Relaxed structures: Ni(111) on MgO(001) (rock salt structure)

The metal film is strained to fit the substrate, and the learned potential PET-MAD placed it. DFT then relaxed the substrate's upper half and the film's two nearest planes, with the rest of the film rigid.

The substrate's slab alone (32 Mg and 32 O atoms), relaxed in r2SCAN+rVV10:
64
Lattice="2.9665 2.9665 0 -11.8659 11.8659 0 0 0 25.832" pbc="T T F"
Mg 0 0 5.54
O -1.483 1.483 5.5
O 1.483 1.483 5.5
Mg -2.966 2.966 5.54
Mg 0 2.966 5.54
O -4.45 4.45 5.5
O -1.483 4.45 5.5
Mg -5.933 5.933 5.54
Mg -2.966 5.933 5.54
O -7.416 7.416 5.5
O -4.45 7.416 5.5
Mg -8.899 8.899 5.54
Mg -5.933 8.899 5.54
O -10.383 10.383 5.5
O -7.416 10.383 5.5
Mg -8.899 11.866 5.54
O 0 0 7.622
Mg -1.483 1.483 7.622
Mg 1.483 1.483 7.622
O -2.966 2.966 7.622
O 0 2.966 7.622
Mg -4.45 4.45 7.622
Mg -1.483 4.45 7.622
O -5.933 5.933 7.622
O -2.966 5.933 7.622
Mg -7.416 7.416 7.622
Mg -4.45 7.416 7.622
O -8.899 8.899 7.622
O -5.933 8.899 7.622
Mg -10.383 10.383 7.622
Mg -7.416 10.383 7.622
O -8.899 11.866 7.622
Mg 0 0 9.72
O -1.483 1.483 9.72
O 1.483 1.483 9.72
Mg -2.966 2.966 9.72
Mg 0 2.966 9.72
O -4.45 4.45 9.72
O -1.483 4.45 9.72
Mg -5.933 5.933 9.72
Mg -2.966 5.933 9.72
O -7.416 7.416 9.72
O -4.45 7.416 9.72
Mg -8.899 8.899 9.72
Mg -5.933 8.899 9.72
O -10.383 10.383 9.72
O -7.416 10.383 9.72
Mg -8.899 11.866 9.72
O 0 0 11.841
Mg -1.483 1.483 11.801
Mg 1.483 1.483 11.801
O -2.967 2.966 11.841
O 0 2.966 11.841
Mg -4.45 4.45 11.801
Mg -1.483 4.45 11.801
O -5.933 5.933 11.841
O -2.967 5.933 11.841
Mg -7.416 7.416 11.801
Mg -4.45 7.416 11.801
O -8.899 8.899 11.841
O -5.933 8.899 11.841
Mg -10.383 10.383 11.801
Mg -7.416 10.383 11.801
O -8.899 11.866 11.841

The strained film alone (56 Ni atoms), relaxed in r2SCAN+rVV10:
56
Lattice="2.9665 2.9665 0 -11.8659 11.8659 0 0 0 25.832" pbc="T T F"
Ni -0.47 2.465 14.01
Ni 1.86 3.101 14.01
Ni -2.166 4.16 14.01
Ni 0.165 4.796 14.01
Ni -3.861 5.855 14.01
Ni -1.53 6.491 14.01
Ni -5.556 7.551 14.01
Ni -3.225 8.186 14.01
Ni -7.251 9.246 14.01
Ni -4.92 9.881 14.01
Ni -8.946 10.941 14.01
Ni -6.615 11.577 14.01
Ni -10.641 12.636 14.01
Ni -8.31 13.272 14.01
Ni -0.127 1.114 16.014
Ni -1.822 2.809 16.014
Ni 0.509 3.444 16.014
Ni -3.517 4.504 16.014
Ni -1.186 5.139 16.014
Ni -5.212 6.199 16.014
Ni -2.881 6.835 16.014
Ni -6.907 7.894 16.014
Ni -4.577 8.53 16.014
Ni -8.602 9.589 16.014
Ni -6.272 10.225 16.014
Ni -10.298 11.284 16.014
Ni -7.967 11.92 16.014
Ni -9.662 13.615 16.014
Ni 0.855 2.095 18.031
Ni -0.84 3.79 18.031
Ni 1.49 4.426 18.031
Ni -2.535 5.485 18.031
Ni -0.205 6.121 18.031
Ni -4.231 7.18 18.031
Ni -1.9 7.816 18.031
Ni -5.926 8.876 18.031
Ni -3.595 9.511 18.031
Ni -7.621 10.571 18.031
Ni -5.29 11.206 18.031
Ni -9.316 12.266 18.031
Ni -6.985 12.902 18.031
Ni -8.68 14.597 18.031
Ni -0.487 2.448 20.032
Ni 1.844 3.084 20.032
Ni -2.182 4.143 20.032
Ni 0.149 4.779 20.032
Ni -3.877 5.839 20.032
Ni -1.547 6.474 20.032
Ni -5.573 7.534 20.032
Ni -3.242 8.169 20.032
Ni -7.268 9.229 20.032
Ni -4.937 9.864 20.032
Ni -8.963 10.924 20.032
Ni -6.632 11.56 20.032
Ni -10.658 12.619 20.032
Ni -8.327 13.255 20.032
